Relaxed structures: P-3m1 MgAl2C2(0001) on I-42d CuInSe2(101)

8 cells of MgAl2C2(0001) on 2 of CuInSe2(101), with [1-100] along [010]; the film is strained by −0.8% and −3.6% in the plane and +1.0% along its normal. The learned potential PET-MAD placed the film on the substrate, for up to three pairs of terminations. DFT then relaxed up to 6 Å on each side of the interface, with the rest of the substrate held and the rest of the film rigid, and the same atoms of each slab alone.

The interface (64 Al, 64 C, 20 Cu, 20 In, 32 Mg and 40 Se atoms), relaxed in r2SCAN+rVV10:
240
Lattice="5.7861 0 0 0 12.9748 0 0 0 64" pbc="T T F"
Se 1.385 5.8 7.696
Se 4.278 12.288 7.696
Se 4.601 3.359 8.864
Se 1.708 9.846 8.864
In 3.33 1.174 9.072
In 0.437 7.661 9.072
In 2.916 5.156 9.639
In 0.023 11.643 9.639
Se 1.32 0.78 10.6
Se 4.214 7.267 10.6
Cu 5.642 2.715 10.921
Cu 2.749 9.202 10.921
Se 1.292 4.567 11.634
Se 4.185 11.055 11.634
Cu 2.911 0.029 12.263
Cu 0.018 6.517 12.263
Se 4.328 1.921 12.79
Se 1.435 8.408 12.79
In 2.893 3.944 13.585
In 0 10.431 13.585
Se 4.514 5.888 14.232
Se 1.621 12.376 14.232
In 0 1.345 14.88
In 2.893 7.833 14.88
Se 1.446 3.368 15.684
Se 4.34 9.855 15.684
Cu 0 5.234 16.175
Cu 2.893 11.721 16.175
Se 4.165 0.691 16.822
Se 1.272 7.178 16.822
Cu 2.893 2.635 17.469
Cu 0 9.123 17.469
Se 4.34 4.502 17.96
Se 1.446 10.989 17.96
In 0 0.037 18.764
In 2.893 6.524 18.764
Se 1.621 1.981 19.411
Se 4.514 8.469 19.411
In 0 3.926 20.059
In 2.893 10.413 20.059
Se 1.446 5.948 20.863
Se 4.34 12.435 20.863
Cu 2.893 1.327 21.353
Cu 0 7.814 21.353
Se 4.165 3.271 22.001
Se 1.272 9.759 22.001
Cu 2.893 5.216 22.648
Cu 0 11.703 22.648
Se 1.446 0.595 23.139
Se 4.34 7.082 23.139
In 0 2.617 23.943
In 2.893 9.104 23.943
Se 1.621 4.561 24.59
Se 4.514 11.049 24.59
In 2.893 0.018 25.238
In 0 6.506 25.238
Se 4.34 2.041 26.041
Se 1.446 8.528 26.041
Cu 2.893 3.907 26.532
Cu 0 10.395 26.532
Se 4.165 5.851 27.18
Se 1.272 12.339 27.18
Cu 0.056 1.339 27.784
Cu 2.87 7.781 27.838
Se 1.466 3.196 28.326
Se 4.372 9.612 28.293
In 5.766 5.169 29.13
In 2.902 11.601 29.056
Se 4.379 0.697 29.587
Se 1.622 7.086 29.787
In 5.784 9.03 30.439
In 2.841 2.606 30.478
Cu 0.204 0.083 31.08
Se 1.436 11.104 31.143
Se 4.4 4.589 31.336
Cu 3.291 6.668 31.425
Se 1.291 1.738 32.322
Se 4.082 8.688 32.317
Cu 3.04 10.933 32.906
Cu 5.68 3.578 33.097
Al 1.853 0.401 34.631
Al 4.751 8.43 34.739
C 2.857 11.68 34.728
Al 4.837 11.663 34.733
Al 1.935 3.53 34.801
Al 4.735 5.24 34.783
Al 1.854 6.826 34.848
Al 1.807 9.979 34.828
Al 4.724 1.883 34.852
C 5.741 3.566 35.133
C 5.758 0.305 35.331
C 2.835 5.186 35.27
C 5.733 6.816 35.32
C 2.86 1.919 35.43
C 2.833 8.425 35.418
C 5.723 10.051 35.387
Mg 0.94 1.865 36.827
Mg 0.857 5.207 36.831
Mg 3.775 6.823 36.837
Mg 3.829 9.954 36.84
Mg 3.778 0.357 36.866
Mg 3.729 3.567 36.867
Mg 0.859 8.419 36.854
Mg 0.746 11.669 36.868
C 1.773 0.3 38.406
C 4.664 1.93 38.431
C 1.77 3.551 38.403
C 4.662 5.167 38.404
C 1.763 6.792 38.439
C 4.661 8.415 38.442
C 1.765 10.042 38.424
C 4.66 11.663 38.396
Al 5.649 0.314 38.898
Al 2.755 1.931 38.894
Al 5.653 3.548 38.88
Al 2.751 5.178 38.887
Al 5.645 6.79 38.895
Al 2.748 8.415 38.891
Al 5.648 10.034 38.901
Al 2.752 11.652 38.874
Al 1.764 0.306 40.648
Al 4.657 1.928 40.648
Al 1.764 3.55 40.648
Al 4.657 5.171 40.648
Al 1.764 6.793 40.648
Al 4.657 8.415 40.648
Al 1.764 10.037 40.648
Al 4.657 11.659 40.648
C 5.642 0.306 41.126
C 2.749 1.928 41.126
C 5.642 3.55 41.126
C 2.749 5.171 41.126
C 5.642 6.793 41.126
C 2.749 8.415 41.126
C 5.642 10.037 41.126
C 2.749 11.659 41.126
Mg 3.697 0.306 42.684
Mg 0.804 1.928 42.684
Mg 3.697 3.55 42.684
Mg 0.804 5.172 42.684
Mg 3.697 6.794 42.684
Mg 0.804 8.416 42.684
Mg 3.697 10.037 42.684
Mg 0.804 11.659 42.684
C 1.753 0.307 44.243
C 4.646 1.929 44.243
C 1.753 3.55 44.243
C 4.646 5.172 44.243
C 1.753 6.794 44.243
C 4.646 8.416 44.243
C 1.753 10.038 44.243
C 4.646 11.66 44.243
Al 5.631 0.307 44.72
Al 2.738 1.929 44.72
Al 5.631 3.55 44.72
Al 2.738 5.172 44.72
Al 5.631 6.794 44.72
Al 2.738 8.416 44.72
Al 5.631 10.038 44.72
Al 2.738 11.66 44.72
Al 1.764 0.306 46.468
Al 4.657 1.928 46.468
Al 1.764 3.55 46.468
Al 4.657 5.171 46.468
Al 1.764 6.793 46.468
Al 4.657 8.415 46.468
Al 1.764 10.037 46.468
Al 4.657 11.659 46.468
C 5.642 0.306 46.947
C 2.749 1.928 46.947
C 5.642 3.55 46.947
C 2.749 5.171 46.947
C 5.642 6.793 46.947
C 2.749 8.415 46.947
C 5.642 10.037 46.947
C 2.749 11.659 46.947
Mg 3.697 0.306 48.504
Mg 0.804 1.928 48.504
Mg 3.697 3.55 48.504
Mg 0.804 5.172 48.504
Mg 3.697 6.794 48.504
Mg 0.804 8.416 48.504
Mg 3.697 10.037 48.504
Mg 0.804 11.659 48.504
C 1.753 0.307 50.063
C 4.646 1.929 50.063
C 1.753 3.55 50.063
C 4.646 5.172 50.063
C 1.753 6.794 50.063
C 4.646 8.416 50.063
C 1.753 10.038 50.063
C 4.646 11.66 50.063
Al 5.631 0.307 50.541
Al 2.738 1.929 50.541
Al 5.631 3.55 50.541
Al 2.738 5.172 50.541
Al 5.631 6.794 50.541
Al 2.738 8.416 50.541
Al 5.631 10.038 50.541
Al 2.738 11.66 50.541
Al 1.749 0.306 52.296
Al 4.642 1.928 52.296
Al 1.749 3.55 52.296
Al 4.642 5.172 52.296
Al 1.749 6.793 52.296
Al 4.642 8.415 52.296
Al 1.749 10.037 52.296
Al 4.642 11.659 52.296
C 5.627 0.307 52.766
C 2.734 1.928 52.766
C 5.627 3.55 52.766
C 2.734 5.172 52.766
C 5.627 6.794 52.766
C 2.734 8.416 52.766
C 5.627 10.038 52.766
C 2.734 11.659 52.766
Mg 3.639 0.308 54.331
Mg 0.746 1.93 54.331
Mg 3.639 3.551 54.331
Mg 0.746 5.173 54.331
Mg 3.639 6.795 54.331
Mg 0.746 8.417 54.331
Mg 3.639 10.039 54.331
Mg 0.746 11.661 54.331
C 1.66 0.305 55.908
C 4.553 1.927 55.908
C 1.66 3.548 55.908
C 4.553 5.17 55.908
C 1.66 6.792 55.908
C 4.553 8.414 55.908
C 1.66 10.036 55.908
C 4.553 11.658 55.908
Al 5.535 0.305 56.366
Al 2.642 1.927 56.366
Al 5.535 3.549 56.366
Al 2.642 5.171 56.366
Al 5.535 6.793 56.366
Al 2.642 8.415 56.366
Al 5.535 10.037 56.366
Al 2.642 11.658 56.366

The strained slab of P-3m1 MgAl2C2(0001) alone (64 Al, 64 C and 32 Mg atoms), relaxed in r2SCAN+rVV10:
160
Lattice="5.7861 0 0 0 12.9748 0 0 0 34.56" pbc="T T F"
Al 1.861 0.292 6.515
Al 4.755 1.914 6.515
Al 1.861 3.536 6.515
Al 4.754 5.158 6.515
Al 1.862 6.78 6.515
Al 4.754 8.401 6.515
Al 1.861 10.024 6.515
Al 4.755 11.645 6.515
C 5.734 0.292 6.967
C 2.842 1.914 6.966
C 5.735 3.536 6.967
C 2.841 5.158 6.967
C 5.735 6.779 6.966
C 2.841 8.402 6.966
C 5.734 10.023 6.967
C 2.842 11.645 6.967
Mg 3.753 0.293 8.537
Mg 0.86 1.915 8.537
Mg 3.753 3.536 8.537
Mg 0.86 5.158 8.537
Mg 3.753 6.78 8.537
Mg 0.86 8.402 8.537
Mg 3.753 10.024 8.537
Mg 0.86 11.646 8.537
C 1.766 0.293 10.103
C 4.659 1.915 10.103
C 1.766 3.537 10.103
C 4.659 5.159 10.103
C 1.766 6.78 10.103
C 4.659 8.402 10.103
C 1.766 10.024 10.103
C 4.659 11.646 10.103
Al 5.644 0.293 10.578
Al 2.751 1.915 10.578
Al 5.644 3.537 10.578
Al 2.751 5.158 10.578
Al 5.644 6.78 10.578
Al 2.751 8.402 10.578
Al 5.644 10.024 10.578
Al 2.751 11.646 10.578
Al 1.762 0.293 12.334
Al 4.655 1.915 12.334
Al 1.762 3.537 12.334
Al 4.655 5.158 12.334
Al 1.762 6.78 12.334
Al 4.655 8.402 12.334
Al 1.762 10.024 12.334
Al 4.655 11.646 12.334
C 5.64 0.293 12.812
C 2.747 1.915 12.812
C 5.64 3.537 12.812
C 2.747 5.159 12.812
C 5.64 6.78 12.812
C 2.747 8.402 12.812
C 5.64 10.024 12.812
C 2.747 11.646 12.812
Mg 3.695 0.293 14.369
Mg 0.802 1.915 14.369
Mg 3.695 3.537 14.369
Mg 0.802 5.159 14.369
Mg 3.695 6.781 14.369
Mg 0.802 8.402 14.369
Mg 3.695 10.024 14.369
Mg 0.802 11.646 14.369
C 1.751 0.294 15.929
C 4.644 1.915 15.929
C 1.751 3.537 15.929
C 4.644 5.159 15.929
C 1.751 6.781 15.929
C 4.644 8.403 15.929
C 1.751 10.025 15.929
C 4.644 11.647 15.929
Al 5.629 0.294 16.406
Al 2.736 1.915 16.406
Al 5.629 3.537 16.406
Al 2.736 5.159 16.406
Al 5.629 6.781 16.406
Al 2.736 8.403 16.406
Al 5.629 10.025 16.406
Al 2.736 11.647 16.406
Al 1.762 0.293 18.154
Al 4.655 1.915 18.154
Al 1.762 3.537 18.154
Al 4.655 5.158 18.154
Al 1.762 6.78 18.154
Al 4.655 8.402 18.154
Al 1.762 10.024 18.154
Al 4.655 11.646 18.154
C 5.64 0.293 18.633
C 2.747 1.915 18.633
C 5.64 3.537 18.633
C 2.747 5.159 18.633
C 5.64 6.78 18.633
C 2.747 8.402 18.633
C 5.64 10.024 18.633
C 2.747 11.646 18.633
Mg 3.695 0.293 20.19
Mg 0.802 1.915 20.19
Mg 3.695 3.537 20.19
Mg 0.802 5.159 20.19
Mg 3.695 6.781 20.19
Mg 0.802 8.402 20.19
Mg 3.695 10.024 20.19
Mg 0.802 11.646 20.19
C 1.751 0.294 21.749
C 4.644 1.915 21.749
C 1.751 3.537 21.749
C 4.644 5.159 21.749
C 1.751 6.781 21.749
C 4.644 8.403 21.749
C 1.751 10.025 21.749
C 4.644 11.647 21.749
Al 5.629 0.294 22.227
Al 2.736 1.915 22.227
Al 5.629 3.537 22.227
Al 2.736 5.159 22.227
Al 5.629 6.781 22.227
Al 2.736 8.403 22.227
Al 5.629 10.025 22.227
Al 2.736 11.647 22.227
Al 1.747 0.293 23.982
Al 4.64 1.915 23.982
Al 1.747 3.537 23.982
Al 4.64 5.159 23.982
Al 1.747 6.78 23.982
Al 4.64 8.402 23.982
Al 1.747 10.024 23.982
Al 4.64 11.646 23.982
C 5.624 0.294 24.452
C 2.731 1.915 24.452
C 5.624 3.537 24.452
C 2.731 5.159 24.452
C 5.624 6.781 24.452
C 2.731 8.403 24.452
C 5.624 10.024 24.452
C 2.731 11.646 24.452
Mg 3.637 0.295 26.017
Mg 0.744 1.917 26.017
Mg 3.637 3.538 26.017
Mg 0.744 5.16 26.017
Mg 3.637 6.782 26.017
Mg 0.744 8.404 26.017
Mg 3.637 10.026 26.017
Mg 0.744 11.648 26.017
C 1.658 0.292 27.594
C 4.551 1.914 27.594
C 1.658 3.535 27.594
C 4.551 5.157 27.594
C 1.658 6.779 27.594
C 4.551 8.401 27.594
C 1.658 10.023 27.594
C 4.551 11.645 27.594
Al 5.533 0.292 28.052
Al 2.64 1.914 28.052
Al 5.533 3.536 28.052
Al 2.64 5.158 28.052
Al 5.533 6.78 28.052
Al 2.64 8.402 28.052
Al 5.533 10.024 28.052
Al 2.64 11.645 28.052

The interface (64 Al, 64 C, 20 Cu, 20 In, 32 Mg and 40 Se atoms), relaxed in r2SCAN+rVV10:
240
Lattice="5.7861 0 0 0 12.9748 0 0 0 64" pbc="T T F"
Se 1.609 2.059 7.688
Se 4.502 8.546 7.688
Cu 0.001 0.68 8.462
Cu 2.894 7.167 8.462
Cu 0.295 3.376 9.057
Cu 3.188 9.863 9.057
Se 1.304 5.729 9.236
Se 4.197 12.217 9.236
In 2.775 1.387 9.88
In 5.669 7.874 9.88
Se 4.431 3.284 10.695
Se 1.538 9.772 10.695
In 2.871 5.309 11.284
In 5.764 11.796 11.284
Se 1.455 0.802 12.086
Se 4.348 7.289 12.086
Cu 0 2.654 12.578
Cu 2.893 9.141 12.578
Se 1.272 4.598 13.226
Se 4.165 11.085 13.226
Cu 2.893 0.055 13.873
Cu 0 6.542 13.873
Se 4.34 1.922 14.364
Se 1.446 8.409 14.364
In 2.893 3.944 15.168
In 0 10.431 15.168
Se 4.514 5.888 15.815
Se 1.621 12.376 15.815
In 0 1.345 16.462
In 2.893 7.833 16.462
Se 1.446 3.368 17.266
Se 4.34 9.855 17.266
Cu 0 5.234 17.757
Cu 2.893 11.721 17.757
Se 4.165 0.691 18.404
Se 1.272 7.178 18.404
Cu 2.893 2.635 19.052
Cu 0 9.123 19.052
Se 4.34 4.502 19.543
Se 1.446 10.989 19.543
In 0 0.037 20.347
In 2.893 6.524 20.347
Se 1.621 1.981 20.994
Se 4.514 8.469 20.994
In 0 3.926 21.641
In 2.893 10.413 21.641
Se 1.446 5.948 22.445
Se 4.34 12.435 22.445
Cu 2.893 1.327 22.936
Cu 0 7.814 22.936
Se 4.165 3.271 23.583
Se 1.272 9.759 23.583
Cu 2.893 5.216 24.231
Cu 0 11.703 24.231
Se 1.446 0.595 24.722
Se 4.34 7.082 24.722
In 0 2.617 25.526
In 2.893 9.104 25.526
Se 1.621 4.561 26.173
Se 4.514 11.049 26.173
In 2.893 0.018 26.82
In 0 6.506 26.82
Se 1.43 8.556 27.608
Se 4.383 2.006 27.671
Cu 2.934 3.879 28.105
Cu 0.039 10.469 28.145
Se 4.17 5.892 28.715
Se 1.294 12.433 28.782
Cu 2.927 7.879 29.35
Cu 5.668 1.291 29.642
Se 1.457 3.157 29.903
Se 4.387 9.697 29.928
In 0.306 5.415 30.419
In 3.042 11.819 30.655
Se 1.818 7.267 31.382
Se 4.379 0.847 31.719
In 5.747 8.981 32.082
In 2.735 2.937 32.166
Se 4.466 4.933 32.35
Se 1.09 11.394 32.263
C 5.402 8.338 34.218
C 2.49 3.432 34.388
Al 4.42 6.61 34.482
Al 4.542 3.561 34.562
Al 1.605 8.29 34.612
Al 1.531 11.561 34.648
Al 4.419 0.223 34.653
Al 1.473 1.782 34.722
Al 1.499 5.12 34.666
Al 4.379 9.981 34.711
C 2.508 0.225 35.287
C 5.368 1.888 35.258
C 2.54 6.677 35.296
C 2.495 9.9 35.321
C 5.38 11.562 35.324
C 5.44 5.145 35.439
Mg 0.555 0.219 36.766
Mg 3.521 1.716 36.777
Mg 3.607 5.298 36.818
Mg 3.231 8.353 36.85
Mg 0.637 10.132 36.824
Mg 3.469 11.588 36.754
Mg 0.336 3.463 36.851
Mg 0.665 6.557 36.863
C 4.333 0.249 38.413
C 1.441 1.874 38.36
C 4.344 3.492 38.362
C 1.451 5.115 38.429
C 4.342 6.741 38.411
C 1.451 8.352 38.363
C 4.339 9.975 38.383
C 1.438 11.599 38.416
Al 2.436 3.487 38.806
Al 5.327 8.364 38.825
Al 2.424 0.247 38.852
Al 5.326 1.855 38.872
Al 5.328 5.113 38.898
Al 2.438 6.73 38.904
Al 2.439 9.992 38.874
Al 5.313 11.605 38.865
Al 4.335 0.248 40.622
Al 1.442 1.87 40.622
Al 4.335 3.492 40.622
Al 1.442 5.113 40.622
Al 4.335 6.735 40.622
Al 1.442 8.357 40.622
Al 4.335 9.979 40.622
Al 1.442 11.601 40.622
C 2.426 0.248 41.1
C 5.32 1.87 41.1
C 2.426 3.492 41.1
C 5.32 5.113 41.1
C 2.426 6.735 41.1
C 5.32 8.357 41.1
C 2.426 9.979 41.1
C 5.32 11.601 41.1
Mg 0.482 0.248 42.658
Mg 3.375 1.87 42.658
Mg 0.482 3.492 42.658
Mg 3.375 5.114 42.658
Mg 0.482 6.736 42.658
Mg 3.375 8.357 42.658
Mg 0.482 9.979 42.658
Mg 3.375 11.601 42.658
C 4.324 0.249 44.217
C 1.431 1.87 44.217
C 4.324 3.492 44.217
C 1.431 5.114 44.217
C 4.324 6.736 44.217
C 1.431 8.358 44.217
C 4.324 9.98 44.217
C 1.431 11.601 44.217
Al 2.415 0.249 44.694
Al 5.308 1.87 44.694
Al 2.415 3.492 44.694
Al 5.308 5.114 44.694
Al 2.415 6.736 44.694
Al 5.308 8.358 44.694
Al 2.415 9.98 44.694
Al 5.308 11.601 44.694
Al 4.335 0.248 46.442
Al 1.442 1.87 46.442
Al 4.335 3.492 46.442
Al 1.442 5.113 46.442
Al 4.335 6.735 46.442
Al 1.442 8.357 46.442
Al 4.335 9.979 46.442
Al 1.442 11.601 46.442
C 2.426 0.248 46.921
C 5.32 1.87 46.921
C 2.426 3.492 46.921
C 5.32 5.113 46.921
C 2.426 6.735 46.921
C 5.32 8.357 46.921
C 2.426 9.979 46.921
C 5.32 11.601 46.921
Mg 0.482 0.248 48.478
Mg 3.375 1.87 48.478
Mg 0.482 3.492 48.478
Mg 3.375 5.114 48.478
Mg 0.482 6.736 48.478
Mg 3.375 8.357 48.478
Mg 0.482 9.979 48.478
Mg 3.375 11.601 48.478
C 4.324 0.249 50.038
C 1.431 1.87 50.038
C 4.324 3.492 50.038
C 1.431 5.114 50.038
C 4.324 6.736 50.038
C 1.431 8.358 50.038
C 4.324 9.98 50.038
C 1.431 11.601 50.038
Al 2.415 0.249 50.515
Al 5.308 1.87 50.515
Al 2.415 3.492 50.515
Al 5.308 5.114 50.515
Al 2.415 6.736 50.515
Al 5.308 8.358 50.515
Al 2.415 9.98 50.515
Al 5.308 11.601 50.515
Al 4.319 0.248 52.27
Al 1.426 1.87 52.27
Al 4.319 3.492 52.27
Al 1.426 5.114 52.27
Al 4.319 6.735 52.27
Al 1.426 8.357 52.27
Al 4.319 9.979 52.27
Al 1.426 11.601 52.27
C 2.411 0.248 52.74
C 5.304 1.87 52.74
C 2.411 3.492 52.74
C 5.304 5.114 52.74
C 2.411 6.736 52.74
C 5.304 8.358 52.74
C 2.411 9.979 52.74
C 5.304 11.601 52.74
Mg 0.423 0.249 54.305
Mg 3.317 1.871 54.305
Mg 0.423 3.493 54.305
Mg 3.317 5.115 54.305
Mg 0.423 6.737 54.305
Mg 3.317 8.359 54.305
Mg 0.423 9.981 54.305
Mg 3.317 11.602 54.305
C 4.231 0.247 55.883
C 1.338 1.868 55.883
C 4.231 3.49 55.883
C 1.338 5.112 55.883
C 4.231 6.734 55.883
C 1.338 8.356 55.883
C 4.231 9.978 55.883
C 1.338 11.6 55.883
Al 2.32 0.247 56.34
Al 5.212 1.869 56.34
Al 2.32 3.491 56.34
Al 5.212 5.113 56.34
Al 2.32 6.735 56.34
Al 5.212 8.357 56.34
Al 2.32 9.978 56.34
Al 5.212 11.6 56.34
